Relaxed surfaces of CdSnAg2Te4 (I-42m)

Miller indices refer to the conventional cell with roughly a = 6.4 Å, c = 12.9 Å. A slab's termination, or an adsorbate's site, needn't be the most stable one. Unless it was free, the lattice is the bulk crystal's, which may come from another functional.

A (001) slab (4 Ag, 2 Cd, 2 Sn and 8 Te atoms), relaxed in r2SCAN+rVV10:
16
Lattice="6.4147 0 0 0 6.4147 0 0 0 27.3462" pbc="T T F"
Ag 0 3.207 8.616
Te 4.507 1.43 8.739
Te 1.908 4.985 8.739
Cd 0 0 10.365
Sn 3.207 3.207 10.47
Te 1.529 1.701 12.112
Te 4.886 4.713 12.112
Ag 3.207 0 13.428
Ag 0 3.207 13.918
Te 4.736 1.506 15.235
Te 1.678 4.909 15.235
Sn 0 0 16.877
Cd 3.207 3.207 16.981
Te 1.3 1.778 18.608
Te 5.115 4.637 18.608
Ag 3.207 0 18.73

A (001) slab (4 Ag, 2 Cd, 2 Sn and 8 Te atoms), relaxed in r2SCAN+rVV10 with the first 8 atoms held:
16
Lattice="6.4147 0 0 0 6.4147 0 0 0 25.7763" pbc="T T F"
Sn 0 0 10.437
Cd 3.207 3.207 10.437
Te 1.577 1.577 12.103
Te 4.838 4.838 12.103
Ag 3.207 0 13.673
Ag 0 3.207 13.673
Te 4.784 1.631 15.243
Te 1.631 4.784 15.243
Ag 3.207 0 7.424
Ag 0 3.207 7.424
Te 4.76 1.654 8.633
Te 1.654 4.76 8.633
Cd 0 0 17.008
Sn 3.207 3.207 16.959
Te 1.653 1.653 18.589
Te 4.762 4.762 18.589

A (211) slab (8 Ag, 4 Cd, 4 Sn and 16 Te atoms), relaxed in r2SCAN+rVV10 with the first 12 atoms held:
32
Lattice="7.9041 0 0 0.0952 12.0317 0 0 0 25.2281" pbc="T T F"
Ag 6.65 6.026 10.701
Te 4.063 6.898 11.097
Cd 5.301 1.731 11.401
Te 2.613 2.594 11.753
Ag 4.047 9.467 12.101
Te 1.46 10.367 12.427
Sn 2.698 5.171 12.802
Te 0.054 5.977 13.129
Ag 1.349 0.876 13.502
Te 6.666 1.747 13.898
Cd 0.095 8.612 14.202
Te 5.311 9.475 14.553
Te 2.529 4.34 7.353
Sn 4.579 2.517 7.868
Te 1.11 11.989 7.97
Ag 3.588 0.012 8.582
Te 7.701 7.814 8.79
Cd 2.158 6.422 9.116
Ag 1.406 2.469 9.157
Te 6.627 3.473 9.594
Sn 0.193 10.314 9.951
Te 5.42 11.105 10.388
Ag 6.677 4.306 14.992
Te 3.966 5.249 15.289
Sn 5.368 0.049 15.581
Ag 3.327 8.018 15.718
Te 2.682 0.595 15.982
Cd 2.144 3.317 16.211
Te 0.936 8.367 16.844
Ag 0.737 11.011 17.028
Te 7.612 3.521 17.541
Te 6.82 0.847 17.946

A (102) slab (10 Ag, 5 Cd, 5 Sn and 20 Te atoms), relaxed in r2SCAN+rVV10:
40
Lattice="6.4147 0 0 0 18.2262 0 0 0 23.6193" pbc="T T F"
Te 1.575 4.753 6.658
Te 1.721 13.824 6.864
Te 1.527 0.117 7.271
Te 1.471 9.326 7.283
Cd 2.768 2.625 7.861
Ag 2.585 6.9 7.929
Ag 2.829 16.053 7.998
Sn 2.656 11.633 8.124
Ag 0.56 4.764 9.164
Ag 0.576 13.755 9.363
Sn 6.4 0.101 9.545
Te 5.079 2.555 9.505
Te 4.826 6.72 9.511
Te 5.051 15.88 9.542
Cd 6.274 9.114 9.638
Te 4.92 11.7 9.658
Ag 3.367 2.516 11.656
Te 1.637 4.674 11.728
Te 1.739 0.217 11.755
Sn 3.273 6.938 11.81
Cd 3.317 16.051 11.81
Te 1.637 9.202 11.892
Te 1.739 13.659 11.864
Ag 3.367 11.36 11.964
Te 4.92 2.177 13.961
Cd 6.274 4.762 13.981
Te 4.826 7.156 14.108
Te 5.079 11.321 14.115
Sn 6.4 13.775 14.074
Te 5.051 16.223 14.077
Ag 0.576 0.122 14.256
Ag 0.56 9.112 14.455
Sn 2.656 2.244 15.495
Ag 2.829 16.049 15.621
Ag 2.585 6.976 15.69
Cd 2.768 11.252 15.759
Te 1.471 4.551 16.336
Te 1.527 13.759 16.349
Te 1.721 0.052 16.755
Te 1.575 9.123 16.962
